Relaxed structures from a DFT study of Ru(CH2CHCHCH2)(PhEt) adsorbed on Ru(0001) precovered with 1.3 PhEt per nm²

They can include metastable forms and reference structures, such as a clean host or a free molecule. Learned potentials proposed many of the starting structures, and made any amorphous part.

A slab (C28H36Ru101), relaxed in rev-vdW-DF2 with the first 50 atoms held:
165
Lattice="13.5531 0 0 -6.7765 11.7373 0 0 0 32.5" pbc="T T F"
Ru 0 1.565 6
Ru 2.711 1.565 6
Ru 5.421 1.565 6
Ru 8.132 1.565 6
Ru 10.842 1.565 6
Ru -1.355 3.912 6
Ru 1.355 3.912 6
Ru 4.066 3.912 6
Ru 6.777 3.912 6
Ru 9.487 3.912 6
Ru -2.711 6.26 6
Ru 0 6.26 6
Ru 2.711 6.26 6
Ru 5.421 6.26 6
Ru 8.132 6.26 6
Ru -4.066 8.607 6
Ru -1.355 8.607 6
Ru 1.355 8.607 6
Ru 4.066 8.607 6
Ru 6.776 8.607 6
Ru -5.421 10.955 6
Ru -2.711 10.955 6
Ru 0 10.955 6
Ru 2.711 10.955 6
Ru 5.421 10.955 6
Ru 1.355 0.782 8.138
Ru 4.066 0.782 8.138
Ru 6.777 0.782 8.138
Ru 9.487 0.782 8.138
Ru 12.198 0.782 8.138
Ru 0 3.13 8.138
Ru 2.711 3.13 8.138
Ru 5.421 3.13 8.138
Ru 8.132 3.13 8.138
Ru 10.843 3.13 8.138
Ru -1.355 5.477 8.138
Ru 1.355 5.477 8.138
Ru 4.066 5.477 8.138
Ru 6.777 5.477 8.138
Ru 9.487 5.477 8.138
Ru -2.711 7.825 8.138
Ru 0 7.825 8.138
Ru 2.711 7.825 8.138
Ru 5.421 7.825 8.138
Ru 8.132 7.825 8.138
Ru -4.066 10.172 8.138
Ru -1.355 10.172 8.138
Ru 1.355 10.172 8.138
Ru 4.066 10.172 8.138
Ru 6.777 10.172 8.138
Ru 5.421 6.258 10.243
Ru -1.359 8.608 10.245
Ru -0.003 1.565 10.274
Ru 2.709 1.567 10.281
Ru 5.421 1.566 10.277
Ru 8.133 1.566 10.284
Ru 10.845 1.563 10.273
Ru -1.354 3.908 10.283
Ru 1.356 3.913 10.267
Ru 4.071 3.913 10.276
Ru 6.773 3.914 10.275
Ru 9.485 3.91 10.267
Ru -2.707 6.256 10.28
Ru -0.005 6.253 10.275
Ru 2.705 6.261 10.26
Ru 8.128 6.259 10.265
Ru -4.064 8.61 10.29
Ru 1.35 8.612 10.291
Ru 4.062 8.606 10.275
Ru 6.777 8.601 10.278
Ru -5.424 10.957 10.285
Ru -2.714 10.953 10.278
Ru 0 10.952 10.277
Ru 2.712 10.957 10.285
Ru 5.418 10.957 10.264
Ru 1.357 0.784 12.342
Ru 4.049 0.826 12.332
Ru 6.791 0.822 12.333
Ru 9.489 0.783 12.343
Ru 12.2 0.779 12.342
Ru 0.009 3.134 12.343
Ru 2.682 3.112 12.333
Ru 5.427 3.088 12.35
Ru 8.168 3.102 12.332
Ru 10.842 3.13 12.337
Ru -1.35 5.421 12.349
Ru 1.352 5.439 12.323
Ru 9.502 5.44 12.322
Ru 2.708 7.837 12.332
Ru 8.131 7.837 12.343
Ru 4.056 10.202 12.331
Ru 6.784 10.208 12.328
Ru 6.819 5.447 12.411
Ru 4.035 5.463 12.37
Ru -2.736 7.806 12.374
Ru 0.027 7.8 12.374
Ru 5.419 7.86 12.374
Ru -4.12 10.199 12.354
Ru -1.356 10.221 12.398
Ru 1.406 10.196 12.356
C 5.536 4.828 14.436
C 6.748 6.975 14.421
C -2.572 9.405 14.438
C -0.106 9.418 14.42
C 4.264 5.521 14.508
C 6.8 5.528 14.544
C 4.269 6.963 14.482
C -1.325 7.258 14.481
C 5.5 7.705 14.518
C -2.583 7.959 14.516
C -0.077 7.972 14.514
C -1.343 10.167 14.535
H 5.536 3.764 14.725
H 7.659 7.529 14.708
H -3.498 9.928 14.728
H 0.818 9.952 14.701
H -1.317 6.199 14.775
H 3.352 7.487 14.781
H 6.307 0.35 14.933
H 3.409 4.998 14.945
H 0.8 7.487 14.95
H 5.506 8.716 14.931
H 4.536 0.331 14.973
H 7.995 3.815 15.037
H 8.901 5.326 14.955
H -3.447 7.462 14.963
C 7.941 4.889 15.3
C -1.342 11.489 15.267
C 7.798 5.058 16.819
C -1.307 11.312 16.789
H 7.789 6.123 17.099
H -2.18 10.745 17.146
H -0.399 10.773 17.103
H 6.857 4.609 17.173
H 5.459 0.551 17.296
H 8.63 4.571 17.348
H 2.333 0.961 18.686
H -4.375 10.723 19.123
C 2.93 1.492 19.433
H 2.825 2.579 19.382
C 4.202 0.974 19.845
H 5.071 1.609 20.038
C -3.771 10.603 20.029
C -2.532 11.318 20.162
H -3.811 9.593 20.449
H 6.875 10.189 20.634
H -1.629 10.875 20.59
Ru 2.778 0.54 21.378
H 5.867 9.044 21.56
C 6.338 10.037 21.582
H 5.529 10.779 21.638
H -0.164 0.976 21.9
H 1.255 3.027 22.016
C 0.819 0.921 22.364
C 1.63 2.095 22.442
H 8 9.295 22.749
C 7.296 10.142 22.768
C -5.45 11.417 22.845
C 2.92 2.061 23.025
H 3.533 2.963 23.053
C -4.139 11.38 23.407
C 3.448 0.814 23.46
H 6.728 10.044 23.712
H -3.728 10.422 23.732
H 4.462 0.756 23.861

A slab (C28H36Ru101), relaxed in rev-vdW-DF2 with the first 50 atoms held:
165
Lattice="13.5531 0 0 -6.7765 11.7373 0 0 0 32.5" pbc="T T F"
Ru 0 1.565 6
Ru 2.711 1.565 6
Ru 5.421 1.565 6
Ru 8.132 1.565 6
Ru 10.842 1.565 6
Ru -1.355 3.912 6
Ru 1.355 3.912 6
Ru 4.066 3.912 6
Ru 6.777 3.912 6
Ru 9.487 3.912 6
Ru -2.711 6.26 6
Ru 0 6.26 6
Ru 2.711 6.26 6
Ru 5.421 6.26 6
Ru 8.132 6.26 6
Ru -4.066 8.607 6
Ru -1.355 8.607 6
Ru 1.355 8.607 6
Ru 4.066 8.607 6
Ru 6.776 8.607 6
Ru -5.421 10.955 6
Ru -2.711 10.955 6
Ru 0 10.955 6
Ru 2.711 10.955 6
Ru 5.421 10.955 6
Ru 1.355 0.782 8.138
Ru 4.066 0.782 8.138
Ru 6.777 0.782 8.138
Ru 9.487 0.782 8.138
Ru 12.198 0.782 8.138
Ru 0 3.13 8.138
Ru 2.711 3.13 8.138
Ru 5.421 3.13 8.138
Ru 8.132 3.13 8.138
Ru 10.843 3.13 8.138
Ru -1.355 5.477 8.138
Ru 1.355 5.477 8.138
Ru 4.066 5.477 8.138
Ru 6.777 5.477 8.138
Ru 9.487 5.477 8.138
Ru -2.711 7.825 8.138
Ru 0 7.825 8.138
Ru 2.711 7.825 8.138
Ru 5.421 7.825 8.138
Ru 8.132 7.825 8.138
Ru -4.066 10.172 8.138
Ru -1.355 10.172 8.138
Ru 1.355 10.172 8.138
Ru 4.066 10.172 8.138
Ru 6.777 10.172 8.138
Ru 6.776 8.606 10.243
Ru -0.002 10.956 10.246
Ru -0.001 1.567 10.265
Ru 2.709 1.567 10.286
Ru 5.421 1.562 10.28
Ru 8.133 1.561 10.28
Ru 10.844 1.566 10.285
Ru -1.353 3.911 10.273
Ru 1.352 3.911 10.273
Ru 4.065 3.915 10.282
Ru 6.777 3.913 10.277
Ru 9.488 3.914 10.281
Ru -2.712 6.26 10.267
Ru 0.001 6.254 10.283
Ru 2.712 6.259 10.267
Ru 5.427 6.262 10.275
Ru 8.128 6.261 10.276
Ru -4.063 8.609 10.261
Ru -1.35 8.6 10.277
Ru 1.352 8.601 10.278
Ru 4.067 8.607 10.266
Ru -5.418 10.952 10.274
Ru -2.707 10.958 10.291
Ru 2.707 10.959 10.288
Ru 5.42 10.95 10.278
Ru 1.363 0.814 12.33
Ru 12.19 0.815 12.33
Ru 0.002 3.126 12.342
Ru 2.713 3.13 12.341
Ru 10.842 3.133 12.343
Ru 5.403 3.171 12.333
Ru 8.147 3.175 12.331
Ru -1.363 5.481 12.341
Ru 1.357 5.476 12.338
Ru 4.034 5.452 12.331
Ru 9.521 5.457 12.333
Ru -2.703 7.785 12.322
Ru 0 7.765 12.348
Ru 2.698 7.789 12.323
Ru -4.061 10.183 12.335
Ru 4.065 10.184 12.341
Ru 4.017 0.809 12.357
Ru 6.781 0.834 12.412
Ru 9.537 0.806 12.355
Ru 6.777 5.435 12.351
Ru 5.383 7.797 12.405
Ru 8.163 7.808 12.372
Ru -1.379 10.149 12.369
Ru 1.38 10.153 12.366
Ru 6.78 10.206 12.37
C 5.527 0.04 14.431
C 7.989 0.049 14.438
C 6.663 7.159 14.441
C 5.459 9.31 14.425
C 7.937 7.847 14.514
C 5.403 7.863 14.543
C 7.938 9.288 14.483
C -0.011 9.626 14.479
C 6.709 10.035 14.517
C -1.265 10.33 14.511
C 1.241 10.338 14.508
C 6.756 0.798 14.554
H 4.598 0.564 14.71
H 8.914 0.58 14.722
H 6.658 6.094 14.728
H 4.55 9.865 14.712
H -0.008 8.568 14.775
H -4.696 9.811 14.783
H 3.294 7.673 14.913
H -2.136 9.834 14.946
H 6.707 11.044 14.936
H 5.867 2.708 14.968
H 7.636 2.706 14.993
H 4.184 6.153 14.991
H 8.79 7.323 14.95
H 2.11 9.853 14.958
C 6.747 2.116 15.291
C 4.244 7.223 15.271
C 6.724 1.932 16.814
C 4.362 7.364 16.793
H 5.827 1.376 17.129
H 4.402 8.424 17.092
H 7.608 1.371 17.156
H 5.276 6.878 17.164
H 6.718 2.906 17.324
H 3.502 6.898 17.295
H 7.539 5.207 18.583
H 8.412 7.041 18.584
C 6.877 5.15 19.452
C 8.048 7.585 19.462
H 6.477 4.149 19.635
H 8.585 8.518 19.652
C 6.038 6.261 19.795
C 6.655 7.548 19.802
H 5.012 6.137 20.152
H 6.108 8.422 20.166
Ru 7.708 6.246 21.133
H 10.23 4.642 21.578
H -3.102 7.115 21.991
C 9.433 5.195 22.072
H 8.08 3.49 22.216
C 9.556 6.585 22.319
H 4.681 7.306 22.315
C 8.217 4.547 22.446
C 8.496 7.313 22.922
C 7.167 5.261 23.075
H 8.594 8.392 23.058
H 6.246 4.735 23.33
C 7.264 6.674 23.266
C 4.747 7.144 23.399
H 4.469 6.1 23.6
H 6.359 8.54 23.741
C 6.152 7.471 23.906
H 4.001 7.782 23.892
H 6.195 7.317 25
